Relaxed structures from a DFT study of interstitial H near the interface of amorphous HfO2 on amorphous Al2O3

They can include metastable forms and reference structures, such as a clean host or a free molecule. Learned potentials proposed many of the starting structures, and made any amorphous part.

A periodic cell (Al52HHf40O158, charge -1), relaxed in r2SCAN:
251
Lattice="11 0 0 0 11 0 0 0 23.3476" pbc="T T T"
Al 7.806 5.695 0.004
Al 3.322 7.182 0.031
O 0.807 4.505 0.157
Hf 0.082 6.546 0.217
Hf 4.942 2.197 0.432
Hf 1.166 9.526 0.376
O 9.7 3.085 0.531
O 3.805 5.481 0.55
O 2.382 0.172 0.588
O 7.143 7.231 0.626
Hf 8.12 1.845 0.857
H 6.408 1.05 1.001
Hf 4.505 9.994 1.006
O 10.081 8.238 1.119
Hf 8.085 8.914 1.064
O 1.74 7.604 1.181
O 4.415 7.85 1.347
O 8.598 10.965 1.488
O 7.509 4.979 1.62
O 1.043 1.986 1.705
O 6.323 9.763 1.778
Hf 5.387 5.803 1.867
O 5.147 3.748 1.983
O 10.223 5.693 2.03
O 4.426 1.132 2.071
Hf 0.067 3.792 2.15
O 0.86 9.833 2.387
O 3.417 9.934 2.686
Hf 2.374 0.75 2.779
O 7.339 1.877 2.906
O 1.658 4.416 3.041
Hf 2.908 7.991 3.074
Hf 10.688 8.251 3.121
O 8.461 8.998 3.148
O 3.934 6.282 3.341
Hf 7.413 10.866 3.307
Hf 8.436 5.272 3.376
O 6.605 6.479 3.506
O 9.569 3.518 3.566
Hf 5.288 2.648 3.703
O 1.221 7.12 3.715
O 3.464 1.862 4.165
O 9.424 6.954 4.208
O 7.071 4.02 4.393
O 1.252 0.852 4.455
O 8.923 0.459 4.56
O 4.49 4.233 4.625
Hf 2.58 5.183 4.594
Hf 7.46 7.951 4.736
O 6.345 9.761 4.691
Hf 8.362 2.466 4.983
O 3.206 8.503 4.976
O 10.796 9.108 4.957
O 6.375 1.621 5.252
Hf 10.76 0.062 5.476
O 1.876 3.537 5.571
Hf 5.715 5.565 5.627
O 7.745 6.076 5.768
O 5.755 7.599 5.873
Hf 4.633 9.296 6.008
O 4.133 0.263 6.095
Hf 2.592 1.642 6.099
O 10.265 2.049 6.146
O 10.056 5.109 6.132
O 1.328 6.074 6.066
Hf 10.519 7.201 6.101
O 8.58 8.631 6.219
O 3.815 5.85 6.498
O 1.4 0.019 6.842
O 8.12 3.173 6.873
O 4.278 2.821 7.01
Hf 0.63 4.161 7.019
Hf 5.62 1.252 7.192
O 0.907 8.219 7.336
O 9.889 10.625 7.415
O 6.269 4.999 7.506
Hf 8.411 5.1 7.47
O 7.701 0.832 7.551
Hf 7.907 9.849 7.581
Hf 2.558 6.964 7.657
O 5.862 10.122 7.676
O 1.565 2.443 7.838
O 3.689 8.709 7.841
O 9.572 6.938 7.865
Hf 9.41 1.813 8.041
O 10.058 3.817 8.411
O 1.473 5.365 8.42
Hf 0.63 9.945 8.372
Hf 4.831 4.058 8.579
O 3.842 0.803 8.68
O 5.971 2.401 8.91
O 4.088 5.924 9.286
O 10.989 0.829 9.369
O 8.373 9.245 9.369
Hf 4.263 9.941 9.415
O 8.358 5.479 9.532
Hf 2.184 1.672 9.61
O 3.156 3.533 9.688
O 2.107 10.346 9.757
Hf 9.414 7.335 9.861
O 10.973 8.685 9.927
O 8.852 2.187 9.98
O 2.221 7.332 9.956
O 5.775 8.463 10.009
Hf 2.155 5.244 10.302
O 5.842 10.966 10.407
Hf 9.558 4.052 10.504
O 0.758 3.79 10.553
O 5.582 4.01 10.788
Hf 5.568 1.924 10.852
Hf 4.51 7.149 10.859
O 10.517 6.052 11.003
Hf 7.225 9.615 11.055
O 3.693 1.515 11.243
O 3.634 8.976 11.242
Hf 10.171 0.852 11.275
Hf 1.512 8.9 11.352
O 8.354 7.874 11.49
O 1.26 1.454 11.591
O 8.232 0.276 11.759
O 8.228 4.442 12.039
Al 6.493 4.763 12.045
O 3.196 5.95 12.009
O 6.116 6.505 12.02
O 10.139 2.7 12.117
O 10.956 10.121 12.095
Al 0.846 3.181 12.222
Al 2.721 1.218 12.72
O 6.452 2.083 12.676
Al 10.727 6.279 12.762
O 1.098 7.453 12.832
Al 7.46 7.335 12.962
O 6.807 9.099 12.988
O 0.62 4.779 13.095
O 2.112 10.451 13.19
Al 8.104 1.333 13.312
O 2.231 2.925 13.346
O 4.23 0.647 13.635
O 9.05 6.342 13.559
Al 2.72 6.611 13.618
O 9.797 0.721 13.686
O 6.563 4.593 13.841
Al 0.319 10.666 13.853
Al 8.352 4.54 13.956
O 3.522 8.196 13.982
Al 5.608 1.551 14.172
Al 3.561 10.017 14.236
O 8.613 2.807 14.289
O 7.002 0.479 14.512
O 4.351 5.866 14.472
Al 1.514 4.087 14.666
O 6.734 7.293 14.723
Al 6.819 9.716 14.654
O 0.863 1.202 14.85
Al 10.209 2.112 14.893
Al 4.88 7.531 14.999
Al 5.366 4.612 15.114
O 1.931 5.837 15.063
O 10.823 9.629 15.202
O 10.827 3.8 15.33
O 5.162 9.497 15.277
O 5.207 2.805 15.37
O 8.225 9.167 15.579
O 8.419 5.191 15.78
O 3.046 10.801 15.751
Al 8.204 7.286 15.853
Al 2.179 1.34 16.018
O 2.398 3.193 15.974
O 9.976 7.066 16.196
O 9.666 1.207 16.312
Al 9.322 10.409 16.322
Al 10.245 5.169 16.425
Al 0.046 8.447 16.499
O 4.291 7.35 16.663
Al 2.271 6.251 16.8
O 5.844 4.89 16.858
Al 4.324 10.294 16.974
Al 5.501 2.391 17.138
O 1.61 7.907 17.145
O 5.277 0.721 17.288
O 7.244 2.837 17.329
Al 7.624 4.642 17.303
O 0.727 5.486 17.342
O 7.353 7.175 17.448
Al 8.517 1.648 17.539
O 7.992 10.978 17.539
O 10.335 9.697 17.622
O 2.479 1.542 17.726
Al 2.547 3.379 17.771
Al 5.609 7.626 17.784
O 9.602 4.343 17.915
O 3.196 5.168 17.875
O 5.52 9.341 18.003
O 2.93 10.06 18.158
O 4.418 3.161 18.396
Al 4.902 4.981 18.439
Al 2.107 8.649 18.678
Al 6.876 10.257 18.652
O 1.194 3.533 18.952
Al 0.172 5.029 19.022
O 7.632 5.126 19.029
O 9.138 2.03 19.107
O 5.309 6.594 19.143
Al 2.676 0.5 19.221
Al 8.034 6.976 19.214
Al 10.682 10.38 19.237
O 9.758 6.823 19.444
O 7.711 8.888 19.437
O 0.855 0.636 19.555
Al 8.843 3.828 19.555
O 0.66 8.974 19.656
O 3.048 7.913 19.938
O 6.699 0.437 20.037
O 1.136 6.226 19.963
Al 1.025 2.307 20.222
O 5.354 4.467 20.247
O 2.783 1.984 20.274
Al 4.003 3.207 20.407
Al 0.006 7.524 20.427
O 9.431 10.794 20.384
Al 8.249 1.294 20.52
O 10.296 4.167 20.546
O 3.762 10.626 20.463
O 7.829 3.055 20.79
Al 2.702 6.304 20.795
Al 5.738 6.145 20.949
O 7.284 7.02 20.912
O 3.009 4.524 21.144
Al 7.269 8.75 21.141
Al 3.97 8.896 21.135
Al 5.255 0.303 21.178
O 5.15 2.255 21.398
O 5.674 9.384 21.434
Al 6.415 3.574 21.591
O 4.336 6.99 21.707
O 0.567 2.402 21.954
O 0.039 8.01 22.126
Al 9.495 10.648 22.135
O 8.448 1.042 22.308
Al 10.411 3.844 22.38
O 6.43 5.19 22.352
O 1.978 6.348 22.442
O 8.359 9.315 22.414
O 9.465 5.51 22.723
O 3.113 8.976 22.779
O 4.895 0.323 22.905
Al 2.584 4.552 22.94
O 0.026 10.863 22.874
O 6.74 2.945 23.241
Al 1.522 1.67 23.337
O 2.974 2.809 23.282

A periodic cell (Al52HHf40O158, net moment 1 μB), relaxed in r2SCAN:
251
Lattice="11 0 0 0 11 0 0 0 23.3476" pbc="T T T"
Al 7.686 5.691 0.004
O 0.765 4.633 0.109
Hf 10.876 6.68 0.214
O 2.45 0.53 0.386
Hf 4.793 2.288 0.442
O 9.778 3.077 0.616
O 3.76 5.623 0.582
Hf 1.374 9.842 0.589
O 6.849 7.135 0.695
Hf 8.226 1.881 0.922
Hf 4.691 10.038 1.044
O 9.659 8.118 1.097
Hf 7.709 8.984 1.184
O 1.29 7.875 1.318
O 4.337 7.899 1.413
O 8.314 10.971 1.484
O 7.514 4.93 1.618
O 1.168 2.183 1.739
O 5.11 3.775 1.92
Hf 5.385 5.909 1.9
O 4.505 1.119 2.014
O 10.215 5.733 1.993
Hf 0.114 3.927 2.195
O 3.012 9.968 2.296
O 0.474 10.212 2.342
O 6.097 9.817 2.444
O 7.17 1.883 2.697
Hf 2.442 0.924 2.788
Hf 10.637 8.433 2.973
O 1.683 4.596 3.078
Hf 2.889 8.043 3.113
O 8.432 9.122 3.229
Hf 8.451 5.326 3.345
O 3.941 6.353 3.398
O 9.61 3.564 3.534
O 6.66 6.536 3.504
Hf 7.405 10.986 3.561
Hf 5.415 2.73 3.681
O 1.182 7.368 3.853
O 3.611 1.906 4.148
O 9.459 7.014 4.124
O 7.137 4.027 4.372
O 9.102 0.676 4.462
O 1.395 0.939 4.474
O 4.594 4.291 4.63
Hf 2.689 5.177 4.668
Hf 7.595 7.978 4.796
O 3.442 8.864 4.778
O 10.762 9.212 4.894
O 6.552 1.571 5.116
Hf 8.512 2.593 5.058
O 6.809 9.895 5.306
Hf 10.863 0.114 5.427
O 1.986 3.514 5.574
Hf 5.773 5.62 5.659
O 7.802 6.075 5.748
O 5.821 7.652 5.824
O 10.076 5.025 6.002
Hf 10.625 7.209 5.969
O 4.285 0.31 6.084
Hf 2.711 1.651 6.148
O 1.372 6.016 6.073
O 10.371 2.147 6.188
Hf 4.73 9.326 6.153
O 8.79 8.444 6.317
O 3.858 5.991 6.444
O 1.485 0.027 6.816
O 8.123 3.18 6.919
O 4.419 2.854 7.013
Hf 0.642 4.119 6.974
Hf 5.73 1.276 7.207
O 0.993 8.241 7.244
O 9.939 10.642 7.324
Hf 7.93 9.849 7.407
O 7.781 0.839 7.497
O 6.312 5.047 7.523
Hf 8.498 5.119 7.454
Hf 2.554 6.943 7.703
O 1.64 2.433 7.83
O 9.817 6.774 7.837
O 3.719 8.708 7.843
O 5.885 10.181 7.824
Hf 9.479 1.793 8.063
Hf 0.665 9.947 8.324
O 10.103 3.819 8.402
O 1.541 5.292 8.399
O 3.873 0.824 8.675
Hf 4.945 4.05 8.655
O 6.051 2.352 8.956
O 8.35 9.171 9.226
O 0.005 0.807 9.342
O 4.136 5.908 9.293
Hf 4.291 9.959 9.448
O 8.379 5.483 9.503
Hf 2.213 1.674 9.62
O 3.225 3.512 9.683
O 2.128 10.341 9.731
Hf 9.459 7.32 9.78
O 2.224 7.296 9.916
O 0 8.687 9.863
O 8.896 2.181 9.965
O 5.779 8.45 10.015
Hf 2.191 5.201 10.289
O 0.81 3.739 10.538
Hf 9.585 4.055 10.495
O 5.828 10.931 10.499
O 5.613 3.986 10.788
Hf 5.575 1.883 10.886
Hf 4.53 7.139 10.869
O 10.543 6.028 10.968
Hf 7.28 9.57 10.984
O 3.621 8.949 11.24
Hf 10.187 0.842 11.268
O 3.691 1.493 11.261
Hf 1.51 8.879 11.325
O 8.403 7.847 11.438
O 1.266 1.42 11.595
O 8.251 0.256 11.716
O 8.238 4.414 12.019
Al 6.51 4.751 12.043
O 3.21 5.93 12.002
O 6.144 6.489 12.006
O 10.154 2.695 12.102
O 10.966 10.091 12.068
Al 0.861 3.153 12.22
Al 2.721 1.179 12.736
O 6.454 2.04 12.694
Al 10.735 6.253 12.733
O 1.105 7.43 12.807
Al 7.504 7.319 12.927
O 6.867 9.071 12.947
O 0.637 4.757 13.079
O 2.107 10.424 13.21
Al 8.102 1.281 13.297
O 2.223 2.88 13.366
O 9.058 6.303 13.535
Al 2.715 6.579 13.613
O 4.225 0.608 13.655
O 9.809 0.697 13.652
O 6.565 4.561 13.83
Al 0.316 10.629 13.84
Al 8.355 4.497 13.94
O 3.518 8.159 13.994
Al 5.619 1.492 14.192
O 8.605 2.763 14.273
Al 3.555 9.98 14.26
O 7.016 0.417 14.505
O 4.349 5.824 14.483
Al 6.818 9.648 14.628
Al 1.505 4.049 14.666
O 6.734 7.278 14.703
O 0.839 1.152 14.885
Al 10.191 2.066 14.895
Al 4.877 7.492 15.007
Al 5.368 4.562 15.105
O 1.919 5.803 15.06
O 10.79 9.578 15.164
O 10.81 3.759 15.314
O 5.163 9.463 15.279
O 5.224 2.757 15.375
O 8.2 9.119 15.607
O 8.393 5.136 15.78
O 3.039 10.76 15.785
Al 8.175 7.241 15.863
Al 2.163 1.301 16.04
O 2.38 3.158 15.987
O 9.951 7.018 16.172
O 9.603 1.152 16.3
Al 9.297 10.356 16.318
Al 10.203 5.111 16.406
Al 0.029 8.397 16.45
O 4.295 7.318 16.677
Al 2.225 6.202 16.795
O 5.832 4.8 16.868
Al 4.333 10.277 17.001
O 1.599 7.878 17.122
Al 5.485 2.373 17.157
O 5.268 0.704 17.312
Al 7.619 4.559 17.315
O 0.673 5.45 17.333
O 7.244 2.757 17.41
O 7.318 7.092 17.457
Al 8.515 1.563 17.593
O 10.353 9.66 17.59
O 8.012 10.886 17.628
O 2.42 1.517 17.755
Al 2.506 3.351 17.784
Al 5.594 7.59 17.807
O 9.548 4.22 17.898
O 3.152 5.15 17.891
O 5.517 9.309 18.04
O 2.945 10.07 18.221
O 4.361 3.129 18.392
Al 4.865 4.931 18.429
Al 2.097 8.648 18.634
Al 6.896 10.157 18.735
O 1.119 3.51 18.94
Al 0.08 4.986 18.992
O 7.59 5.009 19.061
O 9.226 1.867 19.167
O 5.306 6.532 19.161
Al 7.954 6.844 19.23
Al 10.68 10.347 19.199
Al 2.648 0.53 19.268
O 9.704 6.654 19.257
O 7.651 8.727 19.503
O 0.819 0.605 19.606
Al 8.794 3.69 19.565
O 0.63 8.909 19.61
O 3.009 7.945 19.941
O 1.077 6.177 19.963
O 6.782 0.345 20.145
Al 0.921 2.307 20.226
Al 10.892 7.433 20.215
O 2.684 2.042 20.312
O 5.31 4.39 20.253
O 9.458 10.5 20.448
Al 3.905 3.248 20.471
O 3.733 10.726 20.549
Al 8.393 1.089 20.595
O 10.226 4.114 20.556
O 7.788 2.864 20.781
Al 2.628 6.383 20.796
Al 5.681 6.03 20.973
O 7.247 6.877 21.001
Al 3.895 8.978 21.112
Al 5.302 0.281 21.242
O 2.953 4.643 21.175
Al 7.131 8.62 21.198
O 5.588 9.366 21.348
O 5.024 2.231 21.456
Al 6.397 3.418 21.588
O 4.334 6.993 21.692
O 10.495 7.927 21.85
O 0.52 2.435 21.992
Al 9.776 9.572 21.957
O 8.859 1.13 22.348
Al 10.359 3.89 22.403
O 6.346 5 22.395
H 9.763 0.781 22.517
O 1.927 6.61 22.482
O 8.138 9.251 22.479
O 9.348 5.465 22.746
O 3.169 9.056 22.813
O 10.946 10.5 22.811
O 5.307 0.365 23.028
Al 2.527 4.791 22.953
Al 1.594 2.006 23.345
O 6.729 2.637 23.259
O 3.005 3.085 23.266
Al 3.463 7.288 23.294

A periodic cell (Al52HHf40O158, charge +1), relaxed in HSE06:
251
Lattice="11 0 0 0 11 0 0 0 23.3476" pbc="T T T"
Al 3.379 7.09 0.051
O 0.747 4.497 0.172
Hf 0.062 6.525 0.274
Hf 4.699 2.216 0.355
O 7.251 7.421 0.405
Hf 1.229 9.43 0.36
O 9.659 3.094 0.519
O 2.412 0.125 0.583
O 3.728 5.384 0.644
H 5.73 7.625 0.742
Hf 8.172 1.843 0.769
Hf 8.144 9.057 1.009
Hf 4.538 10.025 0.984
O 4.797 7.71 1.119
O 10.127 8.291 1.143
O 1.872 7.589 1.217
O 8.667 0.03 1.491
O 7.349 5.1 1.609
O 0.991 1.922 1.704
O 6.37 9.868 1.733
O 5.048 3.552 1.903
O 4.417 1.043 1.953
O 10.137 5.634 2.02
Hf 0.037 3.764 2.151
Hf 5.064 5.526 2.242
O 0.969 9.726 2.447
O 7.027 1.741 2.57
O 3.489 9.892 2.693
Hf 2.4 0.741 2.751
O 1.588 4.445 3.054
O 8.393 9.041 3.144
Hf 10.451 8.406 3.187
Hf 8.367 5.27 3.32
O 3.593 6.532 3.28
Hf 2.538 8.208 3.296
Hf 7.374 10.908 3.391
O 9.491 3.496 3.522
O 6.481 6.43 3.572
Hf 5.351 2.584 3.665
O 0.901 7.211 3.851
O 3.517 1.895 4.102
O 4.558 4.49 4.193
O 9.29 6.974 4.164
O 7.037 3.924 4.345
O 8.991 0.572 4.459
O 1.325 0.841 4.451
Hf 2.529 5.218 4.596
Hf 7.385 7.931 4.737
O 6.28 9.726 4.659
O 10.682 9.211 5.006
O 6.508 1.478 5.091
Hf 8.415 2.503 5.06
O 3.047 8.562 5.162
Hf 10.791 0.149 5.506
O 1.924 3.544 5.559
Hf 5.707 5.552 5.666
O 7.713 6.042 5.757
O 5.693 7.573 5.878
O 4.184 0.289 6.046
Hf 4.623 9.306 6.046
Hf 2.644 1.653 6.092
O 10.073 5.119 6.121
O 1.335 6.069 6.073
Hf 10.555 7.199 6.061
O 10.289 2.097 6.171
O 8.488 8.635 6.207
O 3.798 5.79 6.438
O 1.419 0.052 6.838
O 4.436 2.874 6.867
O 8.112 3.196 6.898
Hf 0.656 4.153 7.03
Hf 5.658 1.246 7.195
O 0.92 8.221 7.316
O 9.907 10.642 7.41
O 7.731 0.842 7.501
Hf 8.442 5.138 7.482
O 6.296 5.039 7.55
Hf 7.935 9.853 7.599
O 5.886 10.126 7.642
Hf 2.567 6.984 7.657
O 1.64 2.456 7.809
O 9.589 6.968 7.831
O 3.725 8.707 7.874
Hf 9.427 1.82 8.095
O 10.086 3.818 8.407
O 1.522 5.357 8.401
Hf 0.653 9.956 8.375
O 3.881 0.818 8.611
Hf 4.889 4.057 8.611
O 5.986 2.374 8.907
O 4.137 5.915 9.293
O 0.007 0.843 9.36
O 8.408 9.251 9.381
Hf 4.292 9.96 9.437
O 8.411 5.503 9.525
Hf 2.222 1.673 9.609
O 3.203 3.524 9.666
O 2.141 10.374 9.735
O 2.245 7.324 9.908
Hf 9.444 7.348 9.86
O 0.012 8.702 9.917
O 8.876 2.202 9.989
O 5.796 8.49 10.012
Hf 2.209 5.252 10.29
O 5.886 10.975 10.385
Hf 9.603 4.077 10.525
O 0.81 3.808 10.55
O 5.635 4 10.768
Hf 5.607 1.914 10.871
Hf 4.553 7.158 10.86
O 10.536 6.06 11.007
Hf 7.26 9.616 11.073
O 3.725 1.482 11.222
O 3.644 8.975 11.222
Hf 10.203 0.864 11.303
Hf 1.533 8.902 11.362
O 8.387 7.879 11.488
O 1.298 1.464 11.574
O 8.257 0.289 11.757
O 8.255 4.442 12.031
Al 6.527 4.763 12.042
O 3.227 5.973 11.995
O 6.154 6.506 12.004
O 10.186 2.724 12.101
O 10.998 10.131 12.095
Al 0.891 3.191 12.22
Al 2.75 1.214 12.721
O 6.468 2.08 12.689
Al 10.759 6.277 12.768
O 1.125 7.455 12.817
Al 7.498 7.328 12.968
O 6.846 9.093 12.992
O 0.664 4.784 13.095
O 2.138 10.46 13.201
Al 8.123 1.332 13.322
O 2.255 2.913 13.351
O 4.25 0.649 13.642
O 9.079 6.332 13.552
Al 2.757 6.608 13.628
O 9.839 0.745 13.652
O 6.587 4.601 13.832
Al 0.349 10.675 13.866
Al 8.375 4.545 13.96
O 3.546 8.201 13.989
Al 5.63 1.544 14.19
O 8.638 2.81 14.275
Al 3.582 10.022 14.258
O 7.026 0.47 14.511
O 4.378 5.874 14.468
Al 1.529 4.084 14.674
O 6.763 7.304 14.728
Al 6.841 9.703 14.662
O 0.874 1.199 14.872
Al 10.229 2.118 14.893
Al 4.902 7.538 15.011
Al 5.393 4.618 15.11
O 1.956 5.835 15.07
O 10.832 9.631 15.196
O 10.837 3.809 15.331
O 5.183 9.502 15.283
O 5.231 2.812 15.369
O 8.238 9.169 15.605
O 8.428 5.198 15.784
O 3.07 10.8 15.775
Al 8.221 7.29 15.871
Al 2.195 1.336 16.033
O 2.4 3.186 15.985
O 9.994 7.07 16.193
O 9.65 1.204 16.293
Al 9.339 10.406 16.33
Al 10.248 5.175 16.43
Al 0.071 8.446 16.488
O 4.333 7.35 16.675
Al 2.262 6.244 16.808
O 5.85 4.886 16.862
Al 4.362 10.299 16.988
Al 5.509 2.406 17.138
O 1.633 7.911 17.158
O 5.297 0.735 17.295
O 7.252 2.851 17.343
Al 7.633 4.663 17.317
O 0.722 5.495 17.36
Al 8.518 1.655 17.532
O 7.382 7.158 17.474
O 10.37 9.693 17.611
O 8.032 10.974 17.583
O 2.47 1.539 17.743
Al 2.528 3.379 17.776
Al 5.64 7.619 17.799
O 9.59 4.38 17.929
O 3.186 5.169 17.885
O 5.561 9.34 18.015
O 2.987 10.053 18.204
O 4.401 3.162 18.391
Al 4.894 4.981 18.425
Al 2.14 8.642 18.695
Al 6.919 10.233 18.679
O 1.173 3.543 18.967
Al 0.154 5.051 19.04
O 9.144 2.058 19.099
O 7.623 5.127 19.057
Al 2.699 0.496 19.239
O 5.314 6.58 19.155
Al 8.054 6.967 19.246
Al 10.721 10.37 19.204
O 9.774 6.845 19.512
O 7.727 8.868 19.484
O 0.882 0.617 19.563
Al 8.821 3.836 19.562
O 0.686 8.973 19.67
O 1.144 6.225 20
O 3.055 7.91 19.986
O 6.731 0.415 20.071
Al 1.019 2.293 20.204
O 5.348 4.429 20.238
O 2.77 1.979 20.279
Al 3.984 3.208 20.369
O 9.489 10.819 20.351
Al 8.284 1.286 20.491
Al 0.044 7.539 20.467
O 3.784 10.621 20.549
O 10.252 4.224 20.554
O 7.829 3.025 20.817
Al 2.714 6.286 20.817
Al 5.758 6.086 20.934
O 7.287 6.993 20.943
Al 5.308 0.275 21.204
O 3.003 4.505 21.166
Al 7.307 8.72 21.19
Al 4.008 8.868 21.158
O 5.075 2.233 21.406
O 5.703 9.354 21.495
Al 6.394 3.496 21.607
O 4.344 6.92 21.725
O 0.481 2.406 21.919
Al 9.623 10.691 22.082
O 0.149 8.061 22.193
O 8.537 1.051 22.283
Al 10.371 3.874 22.346
O 6.447 5.102 22.336
O 8.47 9.383 22.369
O 1.977 6.314 22.479
O 9.448 5.559 22.762
O 3.188 8.94 22.842
Al 2.507 4.527 22.929
O 0.133 10.938 22.909
O 5.189 0.352 22.986
O 2.816 2.757 23.247
Al 1.328 1.519 23.299
O 6.623 2.724 23.266
Al 7.735 5.772 23.332
